Relaxed structures from a DFT study of CH3CH2CH adsorbed on Ru(10-15)

They can include metastable forms and reference structures, such as a clean host or a free molecule. Learned potentials proposed many of the starting structures, and made any amorphous part.

A slab (C3H6Ru80), relaxed in rev-vdW-DF2 with the first 40 atoms held:
89
Lattice="12.5651 0 0 -1.1695 10.7792 0 0 0 25" pbc="T T F"
Ru 6.883 0.747 6
Ru 6.591 3.442 6
Ru 6.299 6.136 6
Ru 6.006 8.831 6
Ru 0.308 0.034 6.134
Ru 0.016 2.728 6.134
Ru -0.276 5.423 6.134
Ru -0.569 8.118 6.134
Ru 4.544 1.856 6.803
Ru 4.252 4.551 6.803
Ru 3.96 7.246 6.803
Ru 3.667 9.941 6.803
Ru 10.535 1.143 6.937
Ru 10.242 3.838 6.937
Ru 9.95 6.533 6.937
Ru 9.657 9.227 6.937
Ru 2.498 0.271 7.607
Ru 2.205 2.966 7.607
Ru 1.913 5.661 7.607
Ru 1.621 8.355 7.607
Ru 8.196 2.252 7.741
Ru 7.903 4.947 7.741
Ru 7.611 7.642 7.741
Ru 7.318 10.337 7.741
Ru 0.159 1.381 8.411
Ru -0.134 4.075 8.411
Ru -0.426 6.77 8.411
Ru -0.718 9.465 8.411
Ru 6.149 0.667 8.544
Ru 5.857 3.362 8.544
Ru 5.564 6.057 8.544
Ru 5.272 8.752 8.544
Ru 10.385 2.49 9.214
Ru 10.092 5.185 9.214
Ru 9.8 7.88 9.214
Ru 9.508 10.574 9.214
Ru 3.81 1.777 9.348
Ru 3.518 4.471 9.348
Ru 3.225 7.166 9.348
Ru 2.933 9.861 9.348
Ru 8.352 0.906 10.016
Ru 8.054 3.604 10.009
Ru 7.763 6.295 10.01
Ru 7.47 8.986 10.009
Ru 1.766 0.191 10.112
Ru 1.474 2.888 10.111
Ru 1.183 5.58 10.111
Ru 0.89 8.274 10.111
Ru 6.001 2.008 10.799
Ru 5.71 4.705 10.793
Ru 5.418 7.41 10.792
Ru 5.124 10.105 10.798
Ru 11.967 1.298 10.934
Ru 11.678 3.997 10.934
Ru 11.382 6.688 10.936
Ru 11.094 9.381 10.932
Ru 3.934 0.427 11.607
Ru 9.622 2.408 11.746
Ru 3.633 3.11 11.658
Ru 9.338 5.104 11.74
Ru 3.341 5.816 11.653
Ru 9.046 7.796 11.74
Ru 3.046 8.52 11.66
Ru 8.745 10.492 11.746
Ru 1.574 1.533 12.317
Ru 1.285 4.232 12.324
Ru 0.995 6.92 12.322
Ru 0.7 9.618 12.318
Ru 7.601 0.825 12.455
Ru 7.252 3.505 12.48
Ru 6.967 6.21 12.466
Ru 6.668 8.913 12.48
Ru 11.886 2.653 13.077
Ru 11.602 5.349 13.081
Ru 11.306 8.046 13.079
Ru 11.008 10.736 13.077
Ru 5.03 4.627 13.227
Ru 4.737 7.338 13.226
Ru 5.308 2.025 13.297
Ru 4.437 9.937 13.292
C 5.24 0.573 14.723
H 3.087 0.755 14.886
H 6.16 0.587 15.348
H 2.41 9.14 15.416
C 3.951 0.511 15.53
C 2.543 9.919 16.184
H 3.991 1.288 16.316
H 3.395 9.629 16.819
H 1.637 9.941 16.808

A slab (C3H6Ru80), relaxed in rev-vdW-DF2 with the first 40 atoms held:
89
Lattice="12.5651 0 0 -1.1695 10.7792 0 0 0 25" pbc="T T F"
Ru 6.883 0.747 6
Ru 6.591 3.442 6
Ru 6.299 6.136 6
Ru 6.006 8.831 6
Ru 0.308 0.034 6.134
Ru 0.016 2.728 6.134
Ru -0.276 5.423 6.134
Ru -0.569 8.118 6.134
Ru 4.544 1.856 6.803
Ru 4.252 4.551 6.803
Ru 3.96 7.246 6.803
Ru 3.667 9.941 6.803
Ru 10.535 1.143 6.937
Ru 10.242 3.838 6.937
Ru 9.95 6.533 6.937
Ru 9.657 9.227 6.937
Ru 2.498 0.271 7.607
Ru 2.205 2.966 7.607
Ru 1.913 5.661 7.607
Ru 1.621 8.355 7.607
Ru 8.196 2.252 7.741
Ru 7.903 4.947 7.741
Ru 7.611 7.642 7.741
Ru 7.318 10.337 7.741
Ru 0.159 1.381 8.411
Ru -0.134 4.075 8.411
Ru -0.426 6.77 8.411
Ru -0.718 9.465 8.411
Ru 6.149 0.667 8.544
Ru 5.857 3.362 8.544
Ru 5.564 6.057 8.544
Ru 5.272 8.752 8.544
Ru 10.385 2.49 9.214
Ru 10.092 5.185 9.214
Ru 9.8 7.88 9.214
Ru 9.508 10.574 9.214
Ru 3.81 1.777 9.348
Ru 3.518 4.471 9.348
Ru 3.225 7.166 9.348
Ru 2.933 9.861 9.348
Ru 8.35 0.903 10.008
Ru 8.056 3.598 10.013
Ru 7.76 6.296 10.017
Ru 7.469 8.992 10.007
Ru 1.768 0.19 10.11
Ru 1.475 2.884 10.112
Ru 1.179 5.581 10.111
Ru 0.888 8.277 10.108
Ru 6 2.02 10.79
Ru 5.709 4.705 10.814
Ru 5.41 7.401 10.799
Ru 5.129 10.092 10.792
Ru 11.969 1.298 10.933
Ru 11.681 3.991 10.932
Ru 11.383 6.689 10.932
Ru 11.094 9.385 10.934
Ru 3.337 5.82 11.606
Ru 3.927 0.434 11.654
Ru 9.629 2.407 11.745
Ru 3.631 3.125 11.656
Ru 9.328 5.106 11.745
Ru 9.039 7.798 11.744
Ru 3.046 8.502 11.651
Ru 8.756 10.492 11.739
Ru 1.579 1.534 12.325
Ru 1.288 4.23 12.32
Ru 0.988 6.921 12.317
Ru 0.702 9.62 12.323
Ru 7.552 0.821 12.465
Ru 7.294 3.493 12.466
Ru 7.01 6.213 12.459
Ru 6.666 8.89 12.481
Ru 11.887 2.653 13.078
Ru 11.59 5.347 13.076
Ru 11.301 8.043 13.077
Ru 11.016 10.738 13.079
Ru 5.326 1.925 13.222
Ru 4.45 10.024 13.226
Ru 4.997 4.564 13.312
Ru 4.714 7.439 13.293
C 4.503 6.013 14.699
H 5.881 4.321 14.982
H 7.294 6.428 15.014
H 3.457 6.021 15.051
C 5.503 5.304 15.55
C 6.793 6.033 15.917
H 5.021 4.849 16.43
H 7.498 5.367 16.434
H 6.564 6.893 16.564

A slab (C3H6Ru80), relaxed in rev-vdW-DF2 with the first 40 atoms held:
89
Lattice="12.5651 0 0 -1.1695 10.7792 0 0 0 25" pbc="T T F"
Ru 6.883 0.747 6
Ru 6.591 3.442 6
Ru 6.299 6.136 6
Ru 6.006 8.831 6
Ru 0.308 0.034 6.134
Ru 0.016 2.728 6.134
Ru -0.276 5.423 6.134
Ru -0.569 8.118 6.134
Ru 4.544 1.856 6.803
Ru 4.252 4.551 6.803
Ru 3.96 7.246 6.803
Ru 3.667 9.941 6.803
Ru 10.535 1.143 6.937
Ru 10.242 3.838 6.937
Ru 9.95 6.533 6.937
Ru 9.657 9.227 6.937
Ru 2.498 0.271 7.607
Ru 2.205 2.966 7.607
Ru 1.913 5.661 7.607
Ru 1.621 8.355 7.607
Ru 8.196 2.252 7.741
Ru 7.903 4.947 7.741
Ru 7.611 7.642 7.741
Ru 7.318 10.337 7.741
Ru 0.159 1.381 8.411
Ru -0.134 4.075 8.411
Ru -0.426 6.77 8.411
Ru -0.718 9.465 8.411
Ru 6.149 0.667 8.544
Ru 5.857 3.362 8.544
Ru 5.564 6.057 8.544
Ru 5.272 8.752 8.544
Ru 10.385 2.49 9.214
Ru 10.092 5.185 9.214
Ru 9.8 7.88 9.214
Ru 9.508 10.574 9.214
Ru 3.81 1.777 9.348
Ru 3.518 4.471 9.348
Ru 3.225 7.166 9.348
Ru 2.933 9.861 9.348
Ru 8.352 0.908 10.013
Ru 8.053 3.597 10.005
Ru 7.763 6.297 10.008
Ru 7.467 8.995 10.005
Ru 1.769 0.186 10.114
Ru 1.476 2.886 10.117
Ru 1.181 5.575 10.113
Ru 0.889 8.276 10.12
Ru 6.001 2.014 10.796
Ru 5.711 4.71 10.794
Ru 5.415 7.405 10.795
Ru 5.129 10.1 10.793
Ru 11.966 1.303 10.942
Ru 11.387 6.692 10.943
Ru 11.088 9.383 10.932
Ru 11.679 3.997 10.954
Ru 3.931 0.426 11.641
Ru 3.636 3.118 11.644
Ru 3.344 5.815 11.646
Ru 3.045 8.507 11.648
Ru 9.63 2.418 11.744
Ru 9.325 5.1 11.719
Ru 9.043 7.808 11.713
Ru 8.758 10.484 11.746
Ru 1.582 1.53 12.322
Ru 1.327 4.198 12.322
Ru 1.013 6.932 12.308
Ru 0.689 9.619 12.339
Ru 7.549 0.819 12.474
Ru 7.258 3.517 12.468
Ru 6.961 6.208 12.468
Ru 6.672 8.905 12.468
Ru 11.916 2.636 13.086
Ru 11.341 7.995 13.129
Ru 11.009 10.748 13.087
Ru 5.324 1.943 13.233
Ru 5.031 4.634 13.23
Ru 11.571 5.356 13.156
Ru 4.739 7.334 13.231
Ru 4.443 10.024 13.227
C 10.658 6.662 14.522
H 9.583 6.662 14.748
H -0.278 5.207 14.899
C 11.53 5.928 15.486
H -0.265 6.575 15.94
H 10.073 4.408 16.017
C 10.805 5.062 16.512
H 11.509 4.434 17.077
H 10.266 5.703 17.225

A slab (C3H6Ru80), relaxed in rev-vdW-DF2 with the first 40 atoms held:
89
Lattice="12.5651 0 0 -1.1695 10.7792 0 0 0 25" pbc="T T F"
Ru 6.883 0.747 6
Ru 6.591 3.442 6
Ru 6.299 6.136 6
Ru 6.006 8.831 6
Ru 0.308 0.034 6.134
Ru 0.016 2.728 6.134
Ru -0.276 5.423 6.134
Ru -0.569 8.118 6.134
Ru 4.544 1.856 6.803
Ru 4.252 4.551 6.803
Ru 3.96 7.246 6.803
Ru 3.667 9.941 6.803
Ru 10.535 1.143 6.937
Ru 10.242 3.838 6.937
Ru 9.95 6.533 6.937
Ru 9.657 9.227 6.937
Ru 2.498 0.271 7.607
Ru 2.205 2.966 7.607
Ru 1.913 5.661 7.607
Ru 1.621 8.355 7.607
Ru 8.196 2.252 7.741
Ru 7.903 4.947 7.741
Ru 7.611 7.642 7.741
Ru 7.318 10.337 7.741
Ru 0.159 1.381 8.411
Ru -0.134 4.075 8.411
Ru -0.426 6.77 8.411
Ru -0.718 9.465 8.411
Ru 6.149 0.667 8.544
Ru 5.857 3.362 8.544
Ru 5.564 6.057 8.544
Ru 5.272 8.752 8.544
Ru 10.385 2.49 9.214
Ru 10.092 5.185 9.214
Ru 9.8 7.88 9.214
Ru 9.508 10.574 9.214
Ru 3.81 1.777 9.348
Ru 3.518 4.471 9.348
Ru 3.225 7.166 9.348
Ru 2.933 9.861 9.348
Ru 8.347 0.909 10.009
Ru 8.057 3.601 10.01
Ru 7.763 6.292 10.009
Ru 7.477 8.991 10.016
Ru 1.764 0.193 10.109
Ru 1.474 2.886 10.111
Ru 1.18 5.579 10.109
Ru 0.891 8.276 10.114
Ru 6.002 2.01 10.793
Ru 5.709 4.715 10.792
Ru 5.414 7.41 10.798
Ru 5.124 10.094 10.795
Ru 11.97 1.302 10.934
Ru 11.673 3.994 10.936
Ru 11.388 6.687 10.933
Ru 11.089 9.383 10.935
Ru 3.632 3.12 11.65
Ru 3.061 8.512 11.613
Ru 3.92 0.42 11.652
Ru 9.63 2.41 11.74
Ru 9.34 5.102 11.739
Ru 3.336 5.821 11.653
Ru 9.04 7.795 11.745
Ru 8.747 10.495 11.746
Ru 1.577 1.537 12.323
Ru 1.286 4.225 12.321
Ru 0.998 6.925 12.318
Ru 0.7 9.617 12.317
Ru 7.538 0.81 12.479
Ru 7.256 3.514 12.466
Ru 6.951 6.218 12.479
Ru 6.723 8.909 12.457
Ru 11.894 2.655 13.081
Ru 11.599 5.352 13.08
Ru 11.302 8.041 13.078
Ru 11.01 10.738 13.078
Ru 5.321 1.932 13.227
Ru 5.028 4.642 13.226
Ru 4.756 7.255 13.297
Ru 4.447 10.102 13.293
C 4.548 8.675 14.749
H 3.496 8.576 15.114
H 6.587 8.838 15.455
C 5.566 8.781 15.872
H 6.589 0.149 16.22
H 5.53 7.854 16.475
C 5.311 9.989 16.785
H 4.293 9.96 17.202
H 6.025 10.002 17.621

A slab (C3H6Ru80), relaxed in rev-vdW-DF2 with the first 40 atoms held:
89
Lattice="12.5651 0 0 -1.1695 10.7792 0 0 0 25" pbc="T T F"
Ru 6.883 0.747 6
Ru 6.591 3.442 6
Ru 6.299 6.136 6
Ru 6.006 8.831 6
Ru 0.308 0.034 6.134
Ru 0.016 2.728 6.134
Ru -0.276 5.423 6.134
Ru -0.569 8.118 6.134
Ru 4.544 1.856 6.803
Ru 4.252 4.551 6.803
Ru 3.96 7.246 6.803
Ru 3.667 9.941 6.803
Ru 10.535 1.143 6.937
Ru 10.242 3.838 6.937
Ru 9.95 6.533 6.937
Ru 9.657 9.227 6.937
Ru 2.498 0.271 7.607
Ru 2.205 2.966 7.607
Ru 1.913 5.661 7.607
Ru 1.621 8.355 7.607
Ru 8.196 2.252 7.741
Ru 7.903 4.947 7.741
Ru 7.611 7.642 7.741
Ru 7.318 10.337 7.741
Ru 0.159 1.381 8.411
Ru -0.134 4.075 8.411
Ru -0.426 6.77 8.411
Ru -0.718 9.465 8.411
Ru 6.149 0.667 8.544
Ru 5.857 3.362 8.544
Ru 5.564 6.057 8.544
Ru 5.272 8.752 8.544
Ru 10.385 2.49 9.214
Ru 10.092 5.185 9.214
Ru 9.8 7.88 9.214
Ru 9.508 10.574 9.214
Ru 3.81 1.777 9.348
Ru 3.518 4.471 9.348
Ru 3.225 7.166 9.348
Ru 2.933 9.861 9.348
Ru 8.35 0.904 10.013
Ru 8.055 3.6 10.008
Ru 7.765 6.297 10.01
Ru 7.467 8.987 9.998
Ru 1.767 0.189 10.116
Ru 1.477 2.893 10.113
Ru 1.184 5.577 10.114
Ru 0.883 8.28 10.117
Ru 6 2.015 10.797
Ru 5.716 4.711 10.792
Ru 5.418 7.403 10.795
Ru 5.121 10.098 10.798
Ru 11.966 1.305 10.918
Ru 11.67 3.99 10.942
Ru 11.386 6.673 10.932
Ru 11.094 9.402 10.92
Ru 3.923 0.422 11.646
Ru 3.631 3.119 11.647
Ru 3.34 5.816 11.648
Ru 3.041 8.513 11.647
Ru 9.631 2.406 11.737
Ru 9.338 5.102 11.742
Ru 9.045 7.798 11.746
Ru 8.748 10.493 11.746
Ru 1.595 1.57 12.308
Ru 1.273 4.223 12.326
Ru 1.009 6.887 12.316
Ru 0.729 9.612 12.385
Ru 7.547 0.82 12.471
Ru 7.257 3.514 12.47
Ru 6.966 6.21 12.472
Ru 6.675 8.902 12.47
Ru 11.891 2.624 13.084
Ru 11.593 5.344 13.087
Ru 11.28 8.018 13.094
Ru 11 10.762 13.135
Ru 5.322 1.94 13.232
Ru 5.027 4.635 13.226
Ru 4.739 7.331 13.228
Ru 4.435 10.024 13.232
C -0.27 9.604 14.246
H -0.729 8.576 14.716
H 2.124 0.291 15.222
H 2.368 9 15.153
C 0.509 10.091 15.464
C 1.596 9.12 15.933
H 1.179 8.121 16.139
H -0.209 10.264 16.288
H 2.077 9.489 16.851
